Relaxed structures from a DFT study of Al on La's site next to interstitial H in La2O3 (P-3m1)

They can include metastable forms and reference structures, such as a clean host or a free molecule. Learned potentials proposed many of the starting structures, and made any amorphous part.

A periodic cell (AlHLa47O72, charge +1), relaxed in HSE06:
121
Lattice="0 13.5758 0 11.757 -6.7879 0 0 -6.7879 -12.2783" pbc="T T T"
Al 5.871 -5.666 -11.593
O 9.804 -7.922 -11.424
O 5.876 -7.438 -11.355
O 0.05 -4.543 -11.361
O 11.705 -4.546 -11.359
O 1.956 -1.132 -11.396
O 5.878 -1.131 -11.408
O 9.806 -1.127 -11.398
O 3.915 2.309 -11.356
O 7.84 2.309 -11.355
O 1.953 5.651 -11.424
O 4.373 -4.73 -11.293
O 7.352 -4.719 -11.255
La 3.9 -2.256 -10.762
La 7.862 -2.242 -10.759
La 11.742 -9.051 -10.74
La 7.802 -8.938 -10.722
La 2.086 -5.674 -10.708
La 9.665 -5.672 -10.703
La 1.942 1.15 -10.731
La 5.877 1.142 -10.74
La 9.815 1.153 -10.732
La 0.015 4.521 -10.74
La 3.955 4.636 -10.723
H 5.929 -3.925 -9.825
O 2.116 -3.466 -9.307
O 9.644 -3.461 -9.307
O 3.934 -0.06 -9.251
O 7.824 -0.064 -9.256
O 5.878 3.593 -9.297
O 9.805 -10.181 -9.202
O 0.006 -0.023 -9.188
O 11.753 -0.023 -9.188
O 1.952 3.392 -9.201
O 3.611 -6.925 -9.081
O 8.149 -6.929 -9.084
O 5.875 -3.242 -9.141
La 9.829 -7.925 -7.681
La 3.873 -4.586 -7.694
La 7.887 -4.583 -7.69
La 1.987 -1.141 -7.711
La 5.879 -1.085 -7.685
La 9.775 -1.141 -7.709
La 0.018 2.225 -7.691
La 11.742 2.225 -7.691
La 3.892 2.312 -7.707
La 7.866 2.314 -7.707
La 1.93 5.652 -7.681
La 5.878 5.691 -7.741
O 5.881 -5.634 -7.087
O 1.985 1.125 -7.052
O 9.773 1.126 -7.054
O 5.88 1.186 -7.096
O 9.835 -5.642 -6.972
O 0.072 -2.32 -7.047
O 3.94 -2.293 -7.048
O 7.821 -2.292 -7.046
O 11.688 -2.32 -7.045
O 3.934 4.523 -7.01
O 7.823 4.523 -7.011
O 1.923 7.934 -6.971
O 1.967 -1.138 -5.278
O 5.879 -1.094 -5.262
O 9.793 -1.137 -5.278
O 7.835 2.275 -5.25
O 5.878 5.7 -5.283
O 9.834 -7.925 -5.196
O 3.912 -4.553 -5.248
O 7.848 -4.552 -5.247
O 0.023 2.248 -5.224
O 11.735 2.249 -5.225
O 3.922 2.275 -5.249
O 1.923 5.652 -5.193
La 9.812 -5.653 -4.565
La 5.879 -5.647 -4.595
La 0.033 -2.286 -4.599
La 3.915 -2.279 -4.626
La 7.845 -2.277 -4.625
La 11.725 -2.287 -4.597
La 1.975 1.111 -4.601
La 9.783 1.112 -4.603
La 5.879 1.155 -4.643
La 3.931 4.559 -4.615
La 7.826 4.56 -4.617
La 1.947 7.925 -4.565
O 5.879 -3.353 -3.086
O 9.765 -3.362 -3.073
O 3.889 -0.003 -3.104
O 7.871 -0.003 -3.106
O 5.881 3.462 -3.093
O 1.994 10.212 -3.075
O 0.067 0.009 -3.007
O 11.683 0.015 -3.001
O 1.989 3.358 -3.024
O 9.765 3.356 -3.024
O 3.94 6.769 -3.035
O 7.818 6.768 -3.037
La 5.878 -1.147 -1.688
La 3.898 2.299 -1.677
La 7.856 2.306 -1.683
La 1.97 -1.123 -1.556
La 9.786 -1.119 -1.554
La 1.946 5.662 -1.554
La 5.879 5.669 -1.554
La 9.812 5.664 -1.556
La 7.846 -4.5 -1.519
La 0.047 2.25 -1.517
La 11.706 2.246 -1.514
La 3.91 9.074 -1.52
O 5.882 1.144 -1.111
O 9.806 -5.64 -0.889
O 11.754 -2.271 -0.895
O 3.988 -2.225 -0.866
O 7.768 -2.223 -0.865
O 3.895 4.485 -0.865
O 7.864 4.486 -0.862
O 1.95 7.935 -0.888
O 5.879 7.94 -0.877
O 0.003 11.301 -0.895
O 2.055 1.173 -0.84
O 9.69 1.179 -0.83

A periodic cell (AlHLa47O72, charge -1), relaxed in HSE06:
121
Lattice="0 13.5758 0 11.757 -6.7879 0 0 -6.7879 -12.2783" pbc="T T T"
H 9.571 -3.526 -12.149
Al 5.852 -5.664 -11.614
O 9.825 -7.951 -11.427
O 5.859 -7.435 -11.387
O 4.322 -4.769 -11.384
O 0.041 -4.556 -11.368
O 2.006 -1.171 -11.369
O 5.874 -1.084 -11.438
O 3.922 2.319 -11.374
O 7.836 2.33 -11.387
O 1.909 5.628 -11.412
O 7.379 -4.787 -11.348
O 9.746 -1.07 -11.34
O 0.026 2.162 -11.338
La 9.674 -5.635 -10.798
La 7.802 -2.377 -10.806
La 11.666 -2.332 -10.782
La 7.797 -8.916 -10.737
La 2.06 -5.698 -10.721
La 4.025 -2.353 -10.732
La 0.016 -2.274 -10.738
La 2.003 1.103 -10.718
La 5.891 1.16 -10.745
La 9.785 1.172 -10.719
La 3.934 4.636 -10.727
O 2.124 -3.505 -9.302
O 9.671 -3.483 -9.268
O 5.883 3.615 -9.331
O 9.812 -10.19 -9.189
O 5.897 -3.033 -9.15
O 0.04 -0.072 -9.154
O 3.946 0.028 -9.212
O 11.743 0.001 -9.151
O 7.826 0.098 -9.18
O 1.96 3.375 -9.181
O 8.128 -6.955 -9.12
O 3.614 -6.942 -9.122
La 7.837 -4.522 -7.761
La 5.885 5.686 -7.756
La 9.813 -7.92 -7.7
La 11.747 -4.567 -7.708
La 3.911 -4.538 -7.736
La 1.963 -1.135 -7.707
La 5.885 -1.105 -7.728
La 9.789 -1.118 -7.718
La 3.884 2.284 -7.704
La 7.876 2.287 -7.692
La 1.933 5.644 -7.711
La 0.003 9.005 -7.675
O 5.88 -5.634 -7.112
O 11.694 -2.321 -7.058
O 5.884 1.237 -7.053
O 9.795 -5.641 -7.001
O 0.058 -2.324 -7.031
O 3.898 -2.276 -7.032
O 7.864 -2.256 -7.035
O 1.958 1.119 -7.041
O 9.798 1.127 -7.007
O 3.948 4.516 -7.028
O 7.812 4.527 -7
O 1.953 7.938 -6.987
O 3.923 -4.538 -5.262
O 7.827 -4.523 -5.288
O 1.944 -1.137 -5.266
O 5.868 -1.099 -5.257
O 9.82 -1.14 -5.268
O 3.895 2.257 -5.255
O 5.872 5.712 -5.293
O 9.818 -7.932 -5.201
O 11.753 -4.548 -5.241
O 11.749 2.244 -5.198
O 7.867 2.278 -5.222
O 1.936 5.641 -5.244
La 9.771 -5.656 -4.589
La 5.89 -5.629 -4.624
La 0.016 -2.281 -4.586
La 3.91 -2.269 -4.636
La 11.755 -2.286 -4.611
La 7.839 -2.249 -4.642
La 1.949 1.111 -4.604
La 9.795 1.092 -4.571
La 5.891 1.17 -4.634
La 3.938 4.537 -4.637
La 7.8 4.559 -4.606
La 1.965 7.904 -4.577
O 7.862 -0.061 -3.161
O 5.821 3.461 -3.19
O 9.769 -3.408 -3.059
O 5.871 -3.348 -3.094
O 3.883 -0.005 -3.098
O 1.975 3.353 -3.055
O 0.002 6.731 -3.051
O 3.897 6.775 -3.053
O 7.794 6.839 -3.102
O 2.006 10.213 -3.056
O 0.069 0.002 -3.019
O 9.787 3.367 -2.984
La 5.885 -1.136 -1.705
La 3.9 2.281 -1.693
La 9.807 -1.211 -1.579
La 1.97 -1.125 -1.558
La 7.951 2.327 -1.577
La 5.814 5.712 -1.585
La 7.84 -4.513 -1.542
La 0.024 2.21 -1.527
La 11.69 2.245 -1.477
La 1.959 5.646 -1.536
La 9.777 5.595 -1.482
La 3.892 9.095 -1.533
O 5.906 1.159 -1.146
O 9.757 0.999 -0.951
O 7.713 4.566 -0.969
O 9.79 -5.669 -0.897
O 3.985 -2.212 -0.87
O 7.762 -2.227 -0.883
O 2.034 1.158 -0.859
O 0.026 4.48 -0.888
O 3.914 4.455 -0.877
O 1.959 7.916 -0.889
O 5.862 7.972 -0.902
O 0.031 11.313 -0.898

A periodic cell (AlHLa47O72, charge +1), relaxed in DD-r2SCAN (22.5% exact exchange):
121
Lattice="0 13.59 0 11.7693 -6.795 0 0 -6.795 -12.2225" pbc="T T T"
Al 5.884 -5.676 -11.536
O 9.809 -7.93 -11.377
O 5.884 -1.139 -11.354
O 1.959 5.66 -11.377
O 5.884 -7.442 -11.3
O 0.049 -4.548 -11.313
O 11.719 -4.548 -11.313
O 1.959 -1.132 -11.345
O 9.81 -1.132 -11.346
O 3.919 2.309 -11.308
O 7.85 2.31 -11.308
O 4.399 -4.735 -11.219
O 7.368 -4.734 -11.217
La 11.752 -9.061 -10.69
La 7.811 -8.952 -10.676
La 2.083 -5.681 -10.661
La 9.684 -5.681 -10.66
La 3.901 -2.258 -10.713
La 7.867 -2.257 -10.713
La 5.884 1.144 -10.688
La 1.943 1.151 -10.685
La 9.825 1.152 -10.685
La 0.016 4.529 -10.69
La 3.957 4.638 -10.676
H 5.887 -3.929 -9.786
O 2.099 -3.462 -9.265
O 9.67 -3.462 -9.265
O 5.884 3.571 -9.259
O 9.81 -10.182 -9.175
O 11.759 -6.814 -9.167
O 3.938 -0.057 -9.215
O 7.83 -0.057 -9.216
O 1.959 3.408 -9.175
O 0.009 6.776 -9.167
O 5.884 -3.25 -9.102
O 3.632 -6.929 -9.039
O 8.137 -6.929 -9.039
La 9.835 -7.935 -7.654
La 3.879 -4.596 -7.673
La 7.89 -4.596 -7.673
La 1.987 -1.144 -7.689
La 5.884 -1.087 -7.662
La 9.781 -1.144 -7.689
La 0.009 2.231 -7.673
La 11.759 2.231 -7.673
La 3.899 2.313 -7.689
La 7.869 2.313 -7.689
La 1.933 5.655 -7.654
La 5.884 5.704 -7.724
O 5.884 -5.639 -7.057
O 5.884 1.183 -7.071
O 9.843 -5.649 -6.952
O 0.068 -2.318 -7.026
O 3.942 -2.297 -7.03
O 7.827 -2.297 -7.029
O 11.7 -2.318 -7.026
O 1.982 1.127 -7.041
O 9.786 1.127 -7.041
O 3.94 4.525 -6.99
O 7.829 4.525 -6.99
O 1.925 7.941 -6.952
O 1.969 -1.138 -5.258
O 9.799 -1.138 -5.258
O 5.884 5.704 -5.261
O 9.841 -7.933 -5.175
O 3.913 -4.558 -5.226
O 7.856 -4.558 -5.226
O 5.884 -1.1 -5.237
O 0.02 2.253 -5.208
O 3.925 2.275 -5.229
O 7.844 2.275 -5.229
O 11.748 2.253 -5.208
O 1.928 5.657 -5.174
La 5.884 -5.654 -4.573
La 0.03 -2.287 -4.577
La 3.917 -2.283 -4.608
La 7.852 -2.283 -4.608
La 11.739 -2.287 -4.577
La 1.972 1.114 -4.589
La 9.796 1.114 -4.589
La 5.884 1.155 -4.621
La 3.935 4.561 -4.598
La 7.833 4.561 -4.598
La 9.822 -5.658 -4.545
La 1.946 7.932 -4.545
O 5.884 -3.368 -3.077
O 9.778 -3.368 -3.062
O 3.895 -0.003 -3.092
O 7.873 -0.003 -3.092
O 5.884 3.456 -3.085
O 1.99 10.221 -3.063
O 0.066 0.011 -3.006
O 11.702 0.012 -3.006
O 1.985 3.365 -3.024
O 9.783 3.365 -3.024
O 3.943 6.776 -3.025
O 7.826 6.776 -3.026
La 5.884 -1.147 -1.689
La 3.906 2.298 -1.681
La 7.862 2.299 -1.681
La 1.974 -1.123 -1.561
La 9.794 -1.123 -1.561
La 1.948 5.667 -1.562
La 5.884 5.672 -1.556
La 9.821 5.667 -1.562
La 7.852 -4.509 -1.526
La 0.045 2.254 -1.524
La 11.723 2.254 -1.523
La 3.916 9.081 -1.526
O 5.884 1.143 -1.104
O 9.817 -5.649 -0.897
O 11.764 -2.273 -0.902
O 3.993 -2.228 -0.872
O 7.775 -2.228 -0.872
O 3.898 4.485 -0.87
O 7.87 4.485 -0.87
O 1.951 7.941 -0.897
O 5.884 7.943 -0.881
O 0.004 11.317 -0.902
O 2.061 1.178 -0.843
O 9.707 1.178 -0.842

A periodic cell (AlHLa47O72, charge -1), relaxed in DD-r2SCAN (22.5% exact exchange):
121
Lattice="0 13.59 0 11.7693 -6.795 0 0 -6.795 -12.2225" pbc="T T T"
H 9.575 -3.533 -12.088
Al 5.854 -5.673 -11.54
O 9.823 -7.955 -11.372
O 5.876 -1.098 -11.378
O 1.915 5.637 -11.36
O 5.861 -7.442 -11.318
O 4.326 -4.781 -11.316
O 7.376 -4.799 -11.277
O 0.036 -4.558 -11.311
O 2.002 -1.172 -11.31
O 9.753 -1.07 -11.284
O 0.025 2.17 -11.28
O 3.924 2.316 -11.314
O 7.84 2.327 -11.325
La 7.804 -8.932 -10.679
La 2.053 -5.705 -10.666
La 9.688 -5.641 -10.74
La 4.02 -2.356 -10.675
La 7.81 -2.378 -10.748
La 0.007 -2.273 -10.68
La 11.683 -2.326 -10.724
La 1.997 1.105 -10.662
La 5.893 1.151 -10.683
La 9.794 1.17 -10.664
La 3.932 4.635 -10.671
O 2.102 -3.497 -9.251
O 5.884 3.587 -9.271
O 9.808 -10.184 -9.157
O 9.692 -3.476 -9.212
O 3.95 0.008 -9.173
O 1.965 3.397 -9.152
O 8.114 -6.951 -9.064
O 3.634 -6.943 -9.067
O 5.894 -3.068 -9.086
O 0.016 -0.061 -9.129
O 7.825 0.065 -9.146
O -0.001 6.792 -9.131
La 9.817 -7.927 -7.664
La 11.747 -4.568 -7.682
La 3.923 -4.549 -7.711
La 7.831 -4.537 -7.735
La 1.966 -1.141 -7.68
La 5.889 -1.115 -7.689
La 9.79 -1.128 -7.69
La 3.893 2.288 -7.676
La 7.874 2.292 -7.665
La 1.934 5.65 -7.675
La 5.886 5.696 -7.725
La 0.006 9.02 -7.65
O 5.881 -5.647 -7.064
O 9.801 -5.646 -6.971
O 0.053 -2.322 -7.006
O 3.896 -2.281 -7
O 7.869 -2.266 -7
O 11.704 -2.319 -7.027
O 1.957 1.121 -7.025
O 9.806 1.128 -6.994
O 5.886 1.227 -7.024
O 3.948 4.517 -6.996
O 7.815 4.528 -6.97
O 1.951 7.948 -6.961
O 7.83 -4.533 -5.254
O 5.875 5.71 -5.254
O 9.822 -7.941 -5.175
O 11.764 -4.551 -5.217
O 3.924 -4.544 -5.232
O 1.943 -1.137 -5.237
O 5.872 -1.108 -5.219
O 9.823 -1.14 -5.236
O 11.757 2.249 -5.179
O 3.898 2.257 -5.225
O 7.87 2.275 -5.2
O 1.937 5.648 -5.214
La 9.781 -5.663 -4.561
La 5.889 -5.639 -4.589
La 0.009 -2.282 -4.557
La 3.909 -2.276 -4.607
La 7.845 -2.262 -4.612
La 11.764 -2.288 -4.583
La 1.946 1.115 -4.584
La 9.803 1.098 -4.55
La 5.895 1.165 -4.602
La 3.935 4.54 -4.607
La 7.809 4.558 -4.575
La 1.961 7.916 -4.55
O 5.832 3.446 -3.158
O 5.873 -3.368 -3.073
O 3.888 -0.005 -3.078
O 7.86 -0.048 -3.13
O 7.809 6.835 -3.073
O 9.779 -3.414 -3.048
O 0.055 0.004 -3.011
O 1.969 3.363 -3.045
O 9.794 3.373 -2.986
O 0.001 6.749 -3.039
O 3.897 6.783 -3.035
O 1.997 10.217 -3.043
La 5.887 -1.136 -1.694
La 3.906 2.278 -1.682
La 9.809 -1.207 -1.577
La 1.969 -1.126 -1.557
La 7.947 2.321 -1.57
La 5.819 5.708 -1.579
La 7.841 -4.523 -1.536
La 0.019 2.218 -1.526
La 11.702 2.25 -1.477
La 9.78 5.604 -1.483
La 1.956 5.651 -1.533
La 3.897 9.098 -1.529
O 5.906 1.154 -1.123
O 9.767 1.001 -0.95
O 7.718 4.566 -0.966
O 9.798 -5.673 -0.893
O 3.985 -2.218 -0.868
O 7.765 -2.233 -0.879
O 2.03 1.161 -0.858
O 0.018 4.489 -0.888
O 3.911 4.455 -0.873
O 1.958 7.923 -0.886
O 5.865 7.97 -0.896
O 0.029 11.329 -0.901

A periodic cell (AlHLa47O72, charge +1), relaxed in r2SCAN:
121
Lattice="0 13.632 0 11.8057 -6.816 0 0 -6.816 -12.2535" pbc="T T T"
Al 5.896 -5.694 -11.559
O 9.838 -7.952 -11.405
O 1.965 -1.137 -11.375
O 5.902 -1.143 -11.383
O 9.843 -1.133 -11.376
O 1.966 5.677 -11.406
O 5.9 -7.469 -11.319
O 4.398 -4.752 -11.251
O 0.048 -4.562 -11.343
O 11.755 -4.565 -11.342
O 3.93 2.316 -11.337
O 7.874 2.317 -11.337
O 7.381 -4.743 -11.223
La 11.788 -9.088 -10.716
La 7.834 -8.981 -10.702
La 2.088 -5.698 -10.688
La 9.712 -5.696 -10.684
La 3.914 -2.27 -10.74
La 7.894 -2.259 -10.738
La 5.901 1.146 -10.713
La 1.949 1.153 -10.711
La 9.855 1.156 -10.711
La 0.016 4.541 -10.716
La 3.97 4.65 -10.703
H 5.943 -3.943 -9.811
O 2.102 -3.473 -9.29
O 9.704 -3.47 -9.29
O 5.902 3.58 -9.283
O 9.84 -10.213 -9.198
O 11.795 -6.835 -9.189
O 3.95 -0.057 -9.237
O 7.855 -0.059 -9.242
O 1.964 3.418 -9.198
O 0.01 6.797 -9.188
O 8.163 -6.951 -9.06
O 3.644 -6.948 -9.059
O 5.901 -3.26 -9.121
La 9.867 -7.959 -7.676
La 3.892 -4.61 -7.698
La 7.914 -4.609 -7.695
La 1.994 -1.148 -7.711
La 5.903 -1.091 -7.683
La 9.814 -1.148 -7.71
La 0.011 2.239 -7.694
La 11.796 2.239 -7.695
La 3.911 2.319 -7.711
La 7.894 2.321 -7.711
La 1.939 5.674 -7.676
La 5.902 5.722 -7.747
O 5.904 -5.657 -7.076
O 1.989 1.13 -7.058
O 9.816 1.131 -7.06
O 5.903 1.187 -7.089
O 9.874 -5.665 -6.97
O 0.069 -2.325 -7.043
O 3.954 -2.305 -7.048
O 7.853 -2.303 -7.046
O 11.738 -2.326 -7.042
O 3.952 4.538 -7.009
O 7.852 4.539 -7.009
O 1.931 7.967 -6.969
O 1.976 -1.142 -5.272
O 5.903 -1.103 -5.251
O 9.831 -1.141 -5.272
O 5.902 5.722 -5.276
O 9.871 -7.958 -5.187
O 3.926 -4.573 -5.242
O 7.88 -4.572 -5.241
O 0.02 2.26 -5.22
O 3.937 2.282 -5.242
O 7.868 2.282 -5.243
O 11.785 2.26 -5.221
O 1.933 5.675 -5.185
La 5.903 -5.672 -4.583
La 9.852 -5.675 -4.556
La 0.031 -2.294 -4.587
La 3.929 -2.292 -4.619
La 7.877 -2.29 -4.618
La 11.775 -2.294 -4.586
La 1.979 1.117 -4.599
La 9.826 1.118 -4.6
La 5.903 1.158 -4.633
La 3.947 4.576 -4.609
La 7.857 4.577 -4.61
La 1.953 7.958 -4.556
O 5.903 -3.379 -3.085
O 9.807 -3.378 -3.073
O 3.908 -0.003 -3.099
O 7.898 -0.002 -3.101
O 5.904 3.468 -3.092
O 1.998 10.253 -3.073
O 0.066 0.009 -3.013
O 11.734 0.014 -3.01
O 1.99 3.376 -3.029
O 9.813 3.374 -3.03
O 3.957 6.797 -3.033
O 7.848 6.797 -3.034
La 5.902 -1.151 -1.696
La 3.917 2.304 -1.686
La 7.885 2.309 -1.691
La 1.98 -1.127 -1.568
La 9.824 -1.124 -1.567
La 1.954 5.684 -1.568
La 5.902 5.69 -1.562
La 9.852 5.685 -1.569
La 7.875 -4.523 -1.532
La 0.045 2.261 -1.531
La 11.757 2.258 -1.529
La 3.928 9.108 -1.532
O 5.905 1.147 -1.105
O 9.846 -5.666 -0.901
O 11.8 -2.279 -0.904
O 4.006 -2.236 -0.875
O 7.799 -2.234 -0.874
O 3.911 4.498 -0.873
O 7.895 4.499 -0.871
O 1.957 7.965 -0.9
O 5.902 7.968 -0.882
O 0.004 11.35 -0.905
O 2.064 1.18 -0.848
O 9.731 1.184 -0.841

A periodic cell (AlHLa47O72, charge -1), relaxed in r2SCAN:
121
Lattice="0 13.632 0 11.8057 -6.816 0 0 -6.816 -12.2535" pbc="T T T"
H 9.603 -3.545 -12.116
Al 5.872 -5.69 -11.565
O 9.853 -7.98 -11.399
O 5.893 -1.101 -11.406
O 7.864 2.334 -11.355
O 1.922 5.655 -11.387
O 5.879 -7.467 -11.339
O 4.337 -4.794 -11.338
O 7.402 -4.812 -11.299
O 0.036 -4.574 -11.34
O 2.008 -1.176 -11.34
O 9.785 -1.074 -11.314
O 0.026 2.176 -11.31
O 3.935 2.324 -11.343
La 9.718 -5.658 -10.767
La 7.836 -2.384 -10.774
La 7.827 -8.961 -10.706
La 2.059 -5.721 -10.692
La 4.032 -2.363 -10.701
La 0.007 -2.281 -10.706
La 11.719 -2.334 -10.749
La 2.005 1.108 -10.688
La 5.911 1.156 -10.708
La 9.824 1.173 -10.69
La 3.946 4.649 -10.697
O 2.107 -3.508 -9.276
O 5.903 3.598 -9.298
O 9.839 -10.218 -9.179
O 9.723 -3.486 -9.237
O 3.961 0.009 -9.197
O 11.804 -0.003 -9.151
O 7.85 0.066 -9.17
O 1.97 3.404 -9.173
O 3.645 -6.964 -9.088
O 8.138 -6.974 -9.085
O 5.911 -3.075 -9.109
O 0.016 -0.061 -9.149
La 7.856 -4.551 -7.759
La 9.847 -7.952 -7.686
La 3.934 -4.563 -7.734
La 11.784 -4.583 -7.703
La 1.971 -1.145 -7.702
La 5.907 -1.117 -7.711
La 9.821 -1.131 -7.712
La 3.904 2.294 -7.698
La 7.9 2.299 -7.686
La 1.939 5.667 -7.697
La 5.904 5.715 -7.749
La 0.005 9.047 -7.672
O 5.899 -5.663 -7.086
O 9.831 -5.663 -6.989
O 0.053 -2.33 -7.023
O 3.908 -2.288 -7.018
O 7.893 -2.272 -7.019
O 11.741 -2.327 -7.044
O 1.963 1.124 -7.042
O 9.836 1.131 -7.011
O 5.905 1.232 -7.042
O 3.961 4.531 -7.015
O 7.838 4.542 -6.989
O 1.957 7.972 -6.978
O 7.855 -4.546 -5.27
O 5.892 5.729 -5.27
O 9.853 -7.966 -5.187
O 3.936 -4.559 -5.247
O 11.799 -4.566 -5.229
O 1.949 -1.141 -5.25
O 5.89 -1.11 -5.232
O 9.854 -1.144 -5.25
O 3.91 2.264 -5.238
O 7.896 2.284 -5.213
O 11.793 2.256 -5.191
O 1.943 5.665 -5.226
La 5.908 -5.656 -4.601
La 9.809 -5.68 -4.572
La 0.009 -2.29 -4.568
La 3.921 -2.284 -4.618
La 7.87 -2.269 -4.624
La 11.8 -2.295 -4.593
La 1.952 1.117 -4.594
La 9.833 1.099 -4.56
La 5.915 1.17 -4.612
La 3.948 4.554 -4.618
La 7.831 4.573 -4.586
La 1.967 7.94 -4.561
O 5.85 3.46 -3.17
O 5.891 -3.378 -3.081
O 9.808 -3.424 -3.055
O 3.899 -0.005 -3.083
O 7.887 -0.049 -3.141
O 1.974 3.372 -3.051
O 7.83 6.859 -3.084
O 2.003 10.248 -3.051
O 0.056 0.002 -3.016
O 9.826 3.383 -2.989
O 0 6.768 -3.046
O 3.91 6.804 -3.042
La 5.905 -1.14 -1.702
La 3.917 2.285 -1.689
La 9.839 -1.212 -1.583
La 1.976 -1.13 -1.563
La 7.974 2.33 -1.575
La 5.836 5.728 -1.585
La 7.865 -4.536 -1.542
La 0.019 2.224 -1.533
La 11.74 2.256 -1.484
La 9.813 5.622 -1.49
La 1.962 5.668 -1.539
La 3.909 9.126 -1.535
O 5.925 1.159 -1.126
O 9.798 1.004 -0.952
O 7.743 4.582 -0.969
O 9.828 -5.691 -0.896
O 3.998 -2.225 -0.871
O 7.787 -2.239 -0.881
O 2.037 1.164 -0.86
O 0.018 4.502 -0.89
O 3.923 4.468 -0.876
O 1.964 7.947 -0.889
O 5.884 7.996 -0.897
O 0.03 11.363 -0.902
